Relaxed structures: amorphous Ta50Ti24La15Nb11 oxide

A learned potential made each cell by melting and quenching, and DFT then relaxed it at 0 K.

A cell of the glass, with its volume free (La5Nb3O71Ta16Ti8), relaxed in r2SCAN+rVV10:
103
Lattice="11.1653 0 0 0 11.1653 0 0 0 11.1653" pbc="T T T"
O 7.268 5.946 0.005
O 2.986 0.078 0.266
O 5.585 1.1 0.348
La 6.15 3.78 0.528
O 2.168 6.197 0.596
Ti 2.845 4.34 0.777
Ta 9.63 1.501 0.896
La 11.069 5.291 0.912
O 9.108 10.766 0.876
O 3.822 2.742 0.999
O 4.131 7.804 1.06
Ta 7.063 10.993 1.058
O 6.88 8.928 1.196
Ti 8.162 7.381 1.272
O 10.229 7.601 1.341
O 7.733 1.641 1.375
O 9.463 3.444 1.421
Ta 4.001 0.973 1.606
O 1.093 9.602 1.673
O 5.202 10.512 1.835
O 11.099 1.286 1.943
O 1.616 4.189 2.295
Ta 5.264 8.581 2.27
O 8.938 5.814 2.366
O 6.259 6.787 2.397
O 3.974 4.917 2.621
O 2.612 0.571 2.84
O 5.27 1.831 2.972
Ti 8.838 4.122 3.002
O 6.773 4.213 2.981
O 0.84 6.56 2.987
O 8.542 8.248 3.049
O 3.576 9.198 3.195
O 7.32 10.794 3.228
Ta 1.797 9.966 3.327
Ta 10.274 7.719 3.381
Ta 2.314 5.558 3.635
Ta 5.507 5.631 3.711
La 0.976 2.2 3.797
O 10.346 4.154 4.006
O 11.152 9.217 4.003
O 8.231 2.594 4.141
O 3.917 6.76 4.151
O 5.873 8.627 4.18
Ta 6.272 2.583 4.347
O 1.671 4.205 4.842
O 1.38 0.073 4.879
O 4.991 3.891 4.908
Ta 6.651 10.359 4.922
O 10.125 6.654 4.98
O 2.244 8.987 5.115
Ti 4.097 8.622 5.187
O 10.499 1.709 5.285
O 6.282 1.031 5.367
O 6.245 5.993 5.396
O 1.647 6.467 5.369
Ti 0.007 5.266 5.464
O 4.851 10.163 5.716
Ti 9.203 2.623 5.865
O 7.213 3.404 6.338
O 7.857 10.111 6.348
O 9.908 4.237 6.517
Ta 1.323 10.136 6.49
O 3.793 7.781 6.792
Nb 5.419 4.823 6.853
O 3.578 5.16 6.97
O 10.931 10.955 7.077
Ta 2.171 6.852 7.207
O 0.474 5.614 7.355
O 1.1 8.404 7.423
O 8.98 1.686 7.561
O 2.579 10.792 7.643
O 5.22 3.222 7.767
O 6.603 0.8 8.053
O 0.722 2.365 8.113
Ti 7.31 2.695 8.103
Ta 9.833 5.236 8.331
O 6.296 5.697 8.271
O 8.696 6.666 8.295
Nb 7.755 10.377 8.336
Ta 10.766 1.003 8.589
O 7.035 8.727 8.564
La 2.738 3.513 8.688
O 8.566 3.926 8.812
O 2.527 6.268 9.007
O 9.442 10.418 9.049
O 3.742 1.474 9.348
O 4.714 10.329 9.428
Ta 7.085 7.008 9.527
Ti 5.468 0.934 9.606
Nb 2.906 10.579 9.647
O 0.818 11.085 9.662
O 6.522 2.62 9.793
O 10.7 5.573 9.904
O 5.242 7.394 9.913
O 2.529 8.744 10.096
O 9.996 1.745 10.254
O 7.123 10.855 10.286
Ta 3.467 7.009 10.566
O 8.523 7.979 10.703
O 1.683 3.745 10.762
O 4.233 5.041 10.804
La 10.768 9.293 10.932

A cell of the glass, with its volume free (La5Nb4O69Ta15Ti7), relaxed in r2SCAN+rVV10:
100
Lattice="11.2127 0 0 0 11.2127 0 0 0 11.2127" pbc="T T T"
O 6.238 1.154 0.103
O 4.967 7.297 0.276
O 2.492 8.608 0.33
Ta 10.013 2.997 0.386
La 8.527 8.107 0.673
O 7.917 10.715 0.829
O 4.206 10.515 1.041
O 6.585 3.746 1.091
Ta 5.752 5.647 1.06
Ti 4.072 8.618 1.217
O 1.162 11.209 1.226
O 7.467 6.319 1.361
O 1.371 5.338 1.479
Ta 5.948 0.04 1.577
O 10.417 7.062 1.583
Nb 2.662 0.842 1.698
O 4.17 4.749 1.753
O 9.821 1.533 1.857
O 10.028 4.183 1.9
La 0.734 8.911 1.873
O 6.086 9.189 2.124
O 9.754 9.62 2.342
O 2.18 2.527 2.391
O 4.948 1.33 2.474
Nb 2.438 4.412 2.608
Ta 9.13 0.101 2.764
Ta 10.86 5.636 2.81
O 3.39 8.286 2.848
O 5.545 6.669 3
O 7.279 0.485 3.089
O 2.69 10.957 3.288
La 6.608 2.845 3.445
O 0.876 7.209 3.619
O 0.911 4.555 3.83
O 3.206 5.759 3.928
Nb 5.877 8.327 3.869
O 4.435 3.682 4.225
O 9.564 5.989 4.163
O 6.773 4.931 4.472
O 9.708 0.271 4.554
Ta 2.448 7.46 4.58
O 7.516 7.984 4.624
O 5.094 10.017 4.581
Ta 5.041 5.497 4.771
Ta 3.407 10.702 5.019
O 2.131 9.256 5.078
O 4.622 7.441 5.211
O 3.314 1.372 5.273
O 0.083 2.054 5.658
O 6.018 2.252 5.655
Ta 8.933 6.842 5.783
Ta 4.158 2.876 6.042
O 2.09 6.689 6.252
O 10.546 7.49 6.323
Ta 9.867 0.808 6.457
O 2.481 3.643 6.491
O 8.322 1.872 6.579
O 4.831 4.886 6.566
Nb 0.771 3.052 7.041
O 8.657 5.488 7.042
O 3.283 10.496 6.959
O 8.689 10.555 7.011
O 6.034 10.881 7.113
Ti 6.622 1.394 7.224
O 0.128 4.766 7.209
O 8.142 8.054 7.151
O 11.143 11.037 7.578
O 4.617 1.954 7.66
Ti 7.193 9.501 7.679
Ta 1.001 6.472 7.818
O 5.633 8.441 7.86
O 10.511 2.138 8.076
Ti 4.363 9.795 8.179
O 1.124 8.371 8.28
La 10.087 9.024 8.426
O 1.832 2.057 8.484
La 4.601 6.442 8.832
O 10.542 6.577 8.846
O 2.332 5.867 8.903
O 7.017 1.508 9.038
Ta 8.926 5.463 9.021
O 7.536 4.092 9.133
O 3.477 8.557 9.159
Ti 0.194 0.91 9.266
Ta 3.497 1.464 9.382
O 7.627 9.859 9.441
O 4.518 11.111 9.444
O 1.748 11.001 9.591
O 8.09 6.879 9.797
O 9.763 0.144 9.874
O 4.721 2.871 9.867
Ti 1.713 9.18 9.895
Ti 7.993 0.329 10.321
Ta 6.507 3.133 10.429
O 9.858 4.457 10.379
O 5.673 5.092 10.431
O 0.046 8.984 10.617
O 0.197 2.127 10.744
O 8.4 2.277 10.955
O 3.088 1.572 11.185

A cell of the glass, with its volume free (La4Nb4O70Ta16Ti7), relaxed in r2SCAN+rVV10:
101
Lattice="11.1024 0 0 0 11.1024 0 0 0 11.1024" pbc="T T T"
O 4.638 7.144 0.026
Ti 5.368 9.037 0.032
O 10.194 7.136 0.171
O 3.498 9.319 0.214
O 1.9 6.502 0.389
O 5.604 10.859 0.426
O 7.089 8.609 0.621
O 10.148 10.567 0.589
Ta 8.396 7.119 0.718
O 4.896 2.143 0.943
O 7.794 1.029 1.159
Ta 4.198 3.803 1.282
Ta 3.075 7.677 1.276
La 3.068 0.109 1.519
Nb 9.726 1.231 1.636
O 0.004 5.091 1.709
O 8.5 5.621 1.768
O 9.468 2.983 1.974
O 2.519 3.578 2.13
O 1.896 8.914 2.088
O 5.536 4.599 2.233
O 4.961 8.462 2.248
O 0.602 1.372 2.339
O 8.689 8.152 2.475
La 10.817 9.227 2.587
La 6.992 10.261 2.559
O 3.582 6.522 2.69
O 9.368 0.082 3.035
Nb 9.735 4.665 2.968
O 4.81 10.997 3.053
Ti 1.52 2.534 3.378
O 2.968 1.527 3.656
O 7.966 4.002 3.732
O 6.689 6.337 3.797
Ta 4.924 7.393 3.889
O 5.249 2.763 4.051
O 11.031 3.584 4.132
Ta 6.227 4.405 4.111
O 9.627 6.219 4.084
O 6.617 8.665 4.293
Ta 8.242 7.594 4.399
O 0.981 9.996 4.505
O 6.688 0.439 4.613
Ta 4.848 0.996 4.552
O 3.498 8.482 4.642
O 4.441 5.438 4.685
O 9.543 9.009 4.856
O 1.403 2.277 5.616
O 3.491 0.066 5.69
O 10.32 0.826 5.808
O 8.897 2.903 5.798
Ti 2.485 9.381 5.785
Ta 10.812 10.139 5.966
Ta 10.632 3.046 6.124
O 6.455 4.434 6.09
O 5.259 7.199 6.055
O 8.079 6.948 6.181
La 7.887 0.754 6.509
O 5.385 1.586 6.521
O 11.038 4.924 6.529
Ti 4.059 5.64 6.512
O 0.904 8.388 6.494
O 2.376 6.22 6.559
Ti 2.308 1.168 6.708
O 1.322 10.799 6.954
O 6.875 9.393 7.12
O 4.049 3.948 7.236
O 3.634 9.15 7.246
Ti 7.419 5.53 7.268
Ta 0.602 6.508 7.289
O 9.373 10.007 7.324
Nb 5.286 8.41 7.585
O 9.995 7.384 7.737
Ta 5.58 2.9 7.854
O 7.5 2.525 7.998
O 8.761 4.777 8.043
Nb 8.475 8.397 8.01
O 10.452 2.681 8.121
O 2.149 1.938 8.325
O 4.466 6.649 8.345
O 6.979 7.1 8.397
O 6.196 4.651 8.608
O 11.039 0.152 9.141
O 0.845 6.138 9.062
O 5.231 1.854 9.366
Ta 8.905 3.304 9.395
O 5.502 9.036 9.373
O 7.782 0.437 9.626
Ta 0.812 1.909 9.704
O 8.846 9.005 9.707
Ta 5.469 5.959 9.877
Ti 9.561 10.806 9.98
O 1.013 3.727 10.432
O 9.712 4.681 10.356
O 9.948 1.885 10.552
O 7.438 3.045 10.583
O 4.374 4.585 10.66
O 7.142 6.149 10.724
Ta 6.531 1.318 10.782
Ta 0.337 5.46 10.924
O 1.828 1.121 10.959

A cell of the glass, with its volume free (La5Nb3O71Ta16Ti8), relaxed in r2SCAN+rVV10:
103
Lattice="11.1472 0 0 0 11.1472 0 0 0 11.1472" pbc="T T T"
O 1.831 1.607 0.097
O 4.576 3.545 0.119
O 9.536 6.287 0.053
O 6.813 9.525 0.105
O 1.505 7.054 0.339
O 3.714 9.317 0.311
O 10.017 3.727 0.492
Ta 0.109 5.652 0.641
O 9.284 8.874 0.771
Ti 8.651 10.512 0.801
La 7.367 7.25 0.852
O 5.054 0.099 1.009
O 7.588 1.814 1.415
O 6.822 4.424 1.417
Ta 1.584 2.863 1.478
La 0.362 9.174 1.575
Ta 8.608 3.504 1.658
O 10.077 11.135 1.75
Ta 4.97 4.068 1.795
O 2.307 10.727 1.815
O 4.332 5.846 2.073
O 11.001 6.909 2.238
O 3.136 3.29 2.288
O 0.618 4.48 2.284
O 5.305 8.339 2.27
Ta 3.945 9.799 2.255
Ta 6.251 0.732 2.414
O 8.906 5.265 2.43
O 7.618 10.576 2.463
O 5.414 2.476 2.876
O 0.745 2.018 2.975
O 8.144 7.57 3.122
O 2.953 8.381 3.145
O 9.42 2.847 3.236
Ti 4.325 7.161 3.338
Ti 9.764 6.451 3.475
O 4.867 10.907 3.487
La 9.393 0.475 3.944
O 10.884 9.521 3.902
Ta 0.203 3.532 4.137
O 6.967 1.291 4.311
O 5.567 4.483 4.281
O 10.386 5.095 4.637
O 5.76 7.378 4.64
O 2.236 10.718 4.665
Ta 5.785 2.677 4.948
O 3.64 6.23 5.021
Ta 7.843 7.812 4.995
O 1.824 3.768 5.068
O 9.644 7.474 5.145
O 7.734 9.776 5.16
O 7.543 5.847 5.382
Nb 0.709 9.578 5.45
O 10.525 2.629 5.602
O 4.165 1.95 5.701
O 1.764 7.996 5.681
Ta 5.616 5.776 5.847
O 10.951 0.19 5.874
Ta 3.139 0.211 6.118
O 6.906 3.156 6.307
O 4.868 10.504 6.267
Ti 2.851 3.471 6.615
O 4.488 4.29 6.614
Ti 2.838 6.844 6.558
O 1.973 1.672 6.749
La 8.946 4.312 6.716
Nb 6.61 10.028 6.744
O 7.115 8.08 6.875
O 10.92 9.092 7.047
O 4.586 7.085 7.2
O 2.181 10.206 7.223
Ta 11.112 1.572 7.294
O 2.024 5.315 7.273
O 7.471 0.338 7.392
O 6.487 5.613 7.644
O 9.348 1.929 7.849
O 9.489 6.092 7.865
O 0.432 3.341 8.138
O 3.025 3.295 8.537
O 6.117 9.434 8.537
O 0.272 0.236 8.567
O 2.104 8.003 8.646
Nb 0.747 9.49 8.636
Ta 6.209 7.291 8.692
Ta 7.88 1.299 9.109
Ta 1.6 4.521 9.118
La 5.345 4.002 9.158
O 7.485 3.077 9.405
Ti 9.664 6.921 9.379
O 7.914 7.63 9.505
O 10.585 8.495 9.486
O 3.705 11.112 9.646
O 6.211 0.607 9.695
O 0.207 5.758 9.678
O 3.14 5.774 9.687
O 4.699 8.105 9.764
O 6.041 6.045 10.125
Ti 2.909 7.458 10.197
O 8.901 0.368 10.338
Ta 5.307 10.08 10.266
O 1.263 9.954 10.544
Ti 2.565 11.09 11.042
O 1.461 4.205 11.096

A cell of the glass, with its volume free (La5Nb3O71Ta16Ti8), relaxed in r2SCAN+rVV10:
103
Lattice="11.1794 0 0 0 11.1794 0 0 0 11.1794" pbc="T T T"
O 2.047 3.091 0.144
O 6.62 7.646 0.214
O 6.329 10.855 0.229
O 2.693 0.49 0.48
O 0.182 1.4 0.537
O 5.033 1.789 0.498
O 10.408 4.148 0.474
Ta 3.965 3.836 0.573
O 11.073 9.835 0.594
La 7.528 5.553 0.668
O 2.998 5.423 0.758
Ta 4.493 10.963 0.818
O 8.525 9.973 0.926
Ta 9.775 0.194 1.036
O 8.385 1.565 0.967
O 1.683 8.028 1.112
Ta 10.919 8.01 1.188
O 5.45 4.507 1.514
Ta 1.751 1.805 1.673
O 9.064 7.388 1.729
O 0.292 6.231 2.146
O 3.39 2.86 2.169
Nb 2.584 6.714 2.183
Ta 10.689 4.532 2.312
O 4.305 7.161 2.416
O 4.47 10.347 2.498
O 0.615 3.01 2.632
O 8.852 4.715 2.644
O 10.151 0.249 2.8
O 2.158 0.66 3.121
O 6.99 8.988 3.137
O 10.617 8.703 3.261
O 2.292 5.258 3.484
Ta 8.529 8.086 3.488
O 2.029 7.876 3.787
La 4.723 4.203 3.917
O 7.492 6.527 3.937
La 4.889 8.62 4.168
O 10.708 4.526 4.326
O 6.955 3.759 4.396
Ti 8.799 5.355 4.569
Ti 2.781 1.329 4.678
O 9.829 6.854 4.722
Ti 0.501 7.809 4.668
O 9.309 2.099 4.783
O 2.629 3.191 4.81
Ti 1.286 4.511 4.9
O 4.629 1.667 4.955
O 4.58 6.196 5.06
La 10.188 11.11 5.087
O 8.614 9.214 5.187
O 1.099 1.15 5.474
O 3.418 10.816 5.561
Ta 7.852 2.702 5.652
O 6.945 1.075 5.816
O 1.121 6.19 5.775
O 0.825 9.166 5.857
O 6.049 9.973 6.044
O 8.52 4.61 6.252
Ta 5.187 0.482 6.414
O 3.612 8.156 6.412
O 6.408 7.508 6.614
O 0.796 3.767 6.694
Ti 7.636 9.017 6.728
Ta 4.822 6.536 6.913
Ta 2.474 9.644 6.92
O 10.334 1.333 7.174
O 5.547 4.69 7.197
Ta 1.022 1.918 7.263
O 2.906 2.328 7.325
O 3.071 5.176 7.515
O 8.95 7.863 7.463
O 8.503 10.595 7.465
O 8.075 2.66 7.642
Ti 1.127 5.645 7.649
O 5.331 1.962 7.706
O 1.42 11.102 7.661
O 10.327 5.364 7.865
O 4.22 10.559 7.863
Ta 4.251 3.53 7.989
Ti 8.88 4.313 8.233
O 0.536 7.248 8.282
Nb 8.954 0.909 8.471
O 4.61 7.277 8.719
O 2.489 9.022 8.712
Ta 9.833 7.082 8.908
Ti 4.511 9.048 9.066
O 6.363 9.373 9.069
O 1.012 1.815 9.212
O 9.869 3.075 9.248
O 7.273 1.009 9.417
O 1.078 4.649 9.359
O 8.439 5.709 9.42
O 4.293 3.738 9.833
O 9.881 0.231 9.916
O 8.873 8.554 9.859
La 1.297 10.656 10.015
Nb 0.354 3.299 10.294
O 7.092 3.557 10.637
Ta 7.35 9.165 10.74
O 10.674 7.112 10.751
O 4.073 9.554 10.796
Ta 6.88 1.789 11.046

A cell of the glass, with its volume free (La4Nb4O70Ta16Ti7), relaxed in r2SCAN+rVV10:
101
Lattice="11.1013 0 0 0 11.1013 0 0 0 11.1013" pbc="T T T"
La 2.482 2.358 0.079
La 8.062 5.443 0.117
O 0.221 1.709 0.521
O 9.028 7.799 0.641
O 2.454 0.134 0.872
O 1.142 6.295 0.921
O 3.288 4.338 0.994
O 4.847 2.268 1.078
O 0.514 9.011 1.114
La 6.675 0.755 1.155
O 6.829 9.437 1.245
Ta 3.72 10.018 1.229
O 8.95 1.71 1.352
Nb 3.157 6.31 1.394
O 3.51 8.124 1.57
O 0.565 3.75 1.938
Ta 5.019 3.937 1.962
O 9.519 5.257 2.195
O 6.949 4.057 2.275
Ta 7.879 8.395 2.266
Ta 10.69 2.072 2.422
O 4.718 5.875 2.351
O 7.36 6.542 2.373
O 10.994 0.235 2.537
Ta 0.379 5.576 2.471
O 4.857 10.781 2.586
O 9.409 9.41 2.759
Ta 0.237 9.513 2.924
O 2.284 9.688 2.964
O 2.184 5.874 3.185
O 6.726 1.443 3.39
Ti 8.104 5.105 3.388
O 0.001 7.521 3.522
O 4.127 3.446 3.564
O 9.383 2.737 3.812
O 0.812 2.194 3.908
O 7.088 8.774 3.997
Ti 5.222 0.528 4.352
O 3.362 0.983 4.42
O 10.96 5.018 4.399
O 8.705 6.349 4.684
Ti 2.634 10.066 4.716
Ta 7.86 1.792 4.837
O 0.724 10.405 4.787
O 7.392 3.771 4.898
O 9.283 0.541 5.064
Ti 3.529 2.694 5.194
Ti 10.28 7.054 5.219
O 4.548 10.068 5.224
Ta 0.218 3.367 5.28
O 6.759 0.013 5.419
La 3.077 6.303 5.394
O 5.13 7.434 5.36
O 5.342 2.121 5.537
O 2.501 8.537 5.475
O 1.961 3.883 5.648
Ta 6.119 8.928 5.568
O 10.021 8.865 5.649
O 4.439 4.356 6.087
Ta 10.436 10.624 6.193
O 0.718 6.606 6.291
O 0.186 1.559 6.387
Nb 6.15 3.84 6.517
O 6.883 5.578 6.716
O 2.894 1.78 6.813
O 7.575 2.181 6.82
O 10.178 3.838 6.787
O 7.2 8.391 7.048
O 9.635 6.982 7.317
O 0.674 10.561 7.621
O 8.904 10.662 7.57
Ta 1.472 1.23 7.826
Ta 7.794 6.757 7.845
O 4.537 9.027 8.034
Ta 7.748 0.847 8.198
O 4.622 6.211 8.217
Nb 0.369 6.899 8.168
O 2.152 7.466 8.316
O 5.945 0.229 8.361
O 5.979 3.685 8.396
O 9.442 1.923 8.676
Ta 10.119 3.833 8.695
O 8.674 5.023 8.746
O 0.775 2.508 9.031
O 0.368 5.233 8.961
O 2.854 0.509 9.113
Ti 3.771 7.62 9.077
Ta 4.387 10.533 9.193
O 3.403 3.629 9.402
Nb 4.75 4.78 9.525
O 10.776 8.104 9.465
O 7.169 6.949 9.554
O 7.719 1.076 10.127
O 3.593 9.1 10.345
O 9.638 3.534 10.594
O 3.791 6.388 10.557
O 9.87 10.664 10.611
Ta 9.685 1.499 10.679
Ti 10.276 8.921 10.996
O 4.984 10.922 10.96
O 5.84 4.633 11.077
